Relaxed crystal structures

MnSb2S4 (R-3m), relaxed in r2SCAN+rVV10:
{"group": "R-3m", "cell": {"a": 3.832, "c": 36.875}, "sites": [["Mn", "3a", 0, 0, 0], ["Sb", "6c", 0, 0, 0.4219], ["S", "6c", 0, 0, 0.1275], ["S", "6c", 0, 0, 0.296]]}

Mn6Sb2S9 (P-31m), relaxed in r2SCAN+rVV10:
{"group": "P-31m", "cell": {"a": 6.42, "c": 9.217}, "sites": [["Sb", "2c", "1/3", "2/3", 0], ["Mn", "6k", 0.6649, 0, 0.3422], ["S", "6k", 0.34, 0, 0.1858], ["S", "1b", 0, 0, 0.5], ["S", "2d", "1/3", "2/3", 0.5]]}

Sb2S3 (R-3m), relaxed in r2SCAN+rVV10:
{"group": "R-3m", "cell": {"a": 3.891, "c": 27.869}, "sites": [["Sb", "6c", 0, 0, 0.3983], ["S", "3a", 0, 0, 0], ["S", "6c", 0, 0, 0.2172]]}

Mn3Sb2S6 (Cmc21), relaxed in r2SCAN+rVV10:
{"group": "Cmc2_1", "cell": {"a": 3.752, "b": 12.26, "c": 19.667}, "sites": [["Sb", "4a", 0, 0.0794, 0.131], ["Sb", "4a", 0, 0.8131, 0.2902], ["Mn", "4a", 0, 0.086, 0.3806], ["Mn", "4a", 0, 0.3604, 0.0481], ["Mn", "4a", 0, 0.3654, 0.4623], ["S", "4a", 0, 0.7312, 0.0693], ["S", "4a", 0, 0.7293, 0.4096], ["S", "4a", 0, -0.0077, 1.005], ["S", "4a", 0, 0.1693, 0.2646], ["S", "4a", 0, 0.4442, 0.1637], ["S", "4a", 0, 0.4547, 0.3526]]}

Mn7Sb2S10 (C2/m), relaxed in r2SCAN+rVV10:
{"group": "C2/m", "cell": {"a": 12.15, "b": 3.716, "c": 16.497, "beta": 98.9}, "sites": [["Sb", "4i", 0.314, 0, 0.1056], ["Mn", "4i", 0.6131, 0, 0.2159], ["Mn", "4i", 0.9159, 0, 0.3083], ["Mn", "4i", 0.2052, 0, 0.4076], ["Mn", "2d", 0, 0.5, 0.5], ["S", "4i", 0.6651, 0, 0.0713], ["S", "4i", 0.9793, 0, 0.1761], ["S", "4i", 0.265, 0, 0.2582], ["S", "4i", 0.5641, 0, 0.3626], ["S", "4i", 0.852, 0, 0.4487]]}

SbS2 (P21/c), relaxed in r2SCAN+rVV10:
{"group": "P2_1/c", "cell": {"a": 8.529, "b": 3.729, "c": 8.989, "beta": 82.63}, "sites": [["Sb", "4e", 0.2657, 0.3121, 0.2508], ["S", "4e", 0.632, 0.3049, 0.1004], ["S", "4e", 0.0089, 0.8668, 0.1005]]}

YS2 (P21/c), relaxed in r2SCAN+rVV10:
{"group": "P2_1/c", "cell": {"a": 7.873, "b": 3.892, "c": 7.821, "beta": 90.12}, "sites": [["Y", "4e", 0.2752, 0.2866, 0.1289], ["S", "4e", 0.6314, 0.2611, 0.1256], ["S", "4e", 0.0033, 0.8378, 0.111]]}

Mn2Sb2S5 (C2/m), relaxed in r2SCAN+rVV10:
{"group": "C2/m", "cell": {"a": 12.38, "b": 3.811, "c": 9.708, "beta": 121.67}, "sites": [["Sb", "4i", 0.7892, 0, 0.1969], ["Mn", "4i", 0.6078, 0, 0.4091], ["S", "4i", 0.4031, 0, 0.13], ["S", "4i", 0.1944, 0, 0.3205], ["S", "2c", 0, 0, 0.5]]}

Mn4Sb2S7 (P-1), relaxed in r2SCAN+rVV10:
{"group": "P-1", "cell": {"a": 3.795, "b": 6.386, "c": 22.161, "alpha": 86.94, "beta": 87.77, "gamma": 72.74}, "sites": [["Mn", "2i", 0.0879, 0.8086, 0.1029], ["Mn", "2i", 0.1264, 0.2164, 0.5349], ["Mn", "2i", 0.1869, 0.6576, 0.8288], ["Mn", "2i", 0.3562, 0.2709, 0.0353], ["Sb", "2i", 0.343, 0.6634, 0.6155], ["Sb", "2i", 0.3952, 0.1416, 0.7412], ["S", "1a", 0, 0, 0], ["S", "1h", 0.5, 0.5, 0.5], ["S", "2i", 0.029, 0.3634, 0.6398], ["S", "2i", 0.126, 0.8357, 0.725], ["S", "2i", 0.1512, 0.6046, 0.2004], ["S", "2i", 0.2377, 0.0511, 0.4339], ["S", "2i", 0.2831, 0.4679, 0.9325], ["S", "2i", 0.4491, 0.0709, 0.141]]}

Mg4Sb2S7 (P-1), no spin, relaxed in r2SCAN+rVV10:
{"group": "P-1", "cell": {"a": 3.818, "b": 6.435, "c": 22.342, "alpha": 87.05, "beta": 88.37, "gamma": 72.9}, "sites": [["Mg", "2i", 0.0806, 0.8043, 0.1034], ["Mg", "2i", 0.1291, 0.2209, 0.5351], ["Mg", "2i", 0.1894, 0.664, 0.8273], ["Mg", "2i", 0.3605, 0.2706, 0.035], ["Sb", "2i", 0.3344, 0.6707, 0.6164], ["Sb", "2i", 0.3713, 0.1504, 0.7403], ["S", "1a", 0, 0, 0], ["S", "1h", 0.5, 0.5, 0.5], ["S", "2i", 0.0326, 0.3712, 0.6405], ["S", "2i", 0.1064, 0.8474, 0.7225], ["S", "2i", 0.1549, 0.5998, 0.2021], ["S", "2i", 0.2274, 0.0509, 0.4339], ["S", "2i", 0.2811, 0.4668, 0.9315], ["S", "2i", 0.449, 0.0691, 0.1414]]}
